Relaxed point defects in ZrGe2 (Fddd)

Each is one defect in a periodic cell, named by the atoms that it adds and removes. Nearby atoms may have rearranged, and its site needn't be the most stable one. Unless it was free, the lattice is the bulk crystal's, which may come from another functional.

One Zr vacancy (Ge32Zr15), relaxed in r2SCAN:
47
Lattice="-8.9945 5.2698 0 8.9945 5.2698 0 0 -5.2698 -9.1598" pbc="T T T"
Zr 4.497 2.635 -9.153
Ge 1.435 -2.635 -9.139
Ge -1.435 2.635 -9.139
Zr -2.226 -1.346 -6.889
Ge 0.78 -1.324 -6.866
Ge 3.692 -1.31 -6.88
Ge 8.238 1.197 -6.934
Ge -3.692 1.31 -6.88
Ge -0.78 1.324 -6.866
Zr 2.226 1.346 -6.889
Ge 5.307 1.325 -6.87
Ge 3.687 3.945 -6.87
Ge 0.756 4.073 -6.934
Zr -6.718 1.319 -6.846
Zr -2.276 3.951 -6.846
Ge -1.433 -0.016 -4.594
Ge 1.433 0.016 -4.594
Zr 4.497 0.001 -4.58
Zr -8.976 2.635 -4.58
Ge -5.957 2.635 -4.58
Ge -3.038 2.635 -4.58
Zr -0.018 2.635 -4.58
Ge 3.003 2.635 -4.58
Ge 5.992 2.635 -4.58
Ge -1.433 5.285 -4.566
Ge 1.433 5.254 -4.566
Zr 4.497 5.269 -4.58
Zr -2.276 1.319 -2.314
Ge 3.687 1.325 -2.29
Ge -0.78 3.946 -2.294
Zr 2.226 3.924 -2.271
Ge 5.307 3.945 -2.29
Zr -6.718 3.951 -2.314
Ge -3.692 3.96 -2.28
Zr -2.226 6.616 -2.271
Ge 0.78 6.593 -2.294
Ge 3.692 6.58 -2.28
Ge 0.756 1.197 -2.226
Ge 8.238 4.073 -2.226
Ge -1.435 2.635 -0.021
Zr 4.497 2.635 -0.007
Ge -5.924 5.27 0
Ge -3.052 5.27 0
Zr 0 5.27 0
Ge 3.052 5.27 0
Ge 5.924 5.27 0
Ge 1.435 7.905 -0.021

One Ge vacancy (Ge31Zr16), relaxed in r2SCAN:
47
Lattice="-8.9945 5.2698 0 8.9945 5.2698 0 0 -5.2698 -9.1598" pbc="T T T"
Zr 4.496 2.611 -9.15
Ge -1.456 2.618 -9.15
Ge 1.544 2.771 -9.125
Ge 0.804 -1.371 -6.904
Zr -2.245 -1.31 -6.874
Ge 3.699 -1.305 -6.875
Zr -6.73 1.292 -6.855
Ge -3.745 1.282 -6.909
Ge -0.793 1.308 -6.876
Zr 2.236 1.315 -6.873
Ge 5.277 1.332 -6.868
Ge 8.18 1.328 -6.876
Zr -2.257 3.948 -6.875
Ge 0.826 3.979 -6.882
Ge 3.671 3.975 -6.883
Zr 0 -2.635 -4.58
Zr -4.488 0.006 -4.57
Ge -1.448 0.006 -4.585
Ge 1.445 -0.014 -4.603
Ge -5.951 2.635 -4.58
Ge -3.051 2.635 -4.58
Zr 0.007 2.635 -4.58
Ge 3.088 2.635 -4.58
Ge 5.956 2.635 -4.58
Zr -4.488 5.264 -4.59
Ge -1.448 5.264 -4.575
Ge 1.445 5.284 -4.557
Zr -2.257 1.322 -2.285
Ge 0.826 1.291 -2.278
Ge 3.671 1.295 -2.277
Ge 5.277 3.938 -2.292
Ge 8.18 3.942 -2.284
Zr -6.73 3.978 -2.305
Ge -3.745 3.988 -2.251
Ge -0.793 3.962 -2.284
Zr 2.236 3.955 -2.287
Zr -2.245 6.58 -2.285
Ge 0.804 6.641 -2.255
Ge 3.699 6.575 -2.284
Ge 1.544 2.499 -0.035
Ge -1.456 2.652 -0.01
Zr 4.496 2.658 -0.01
Ge -3.119 5.27 0
Zr 0.013 5.27 0
Ge 3.02 5.27 0
Ge 5.925 5.27 0
Zr 8.941 5.27 0
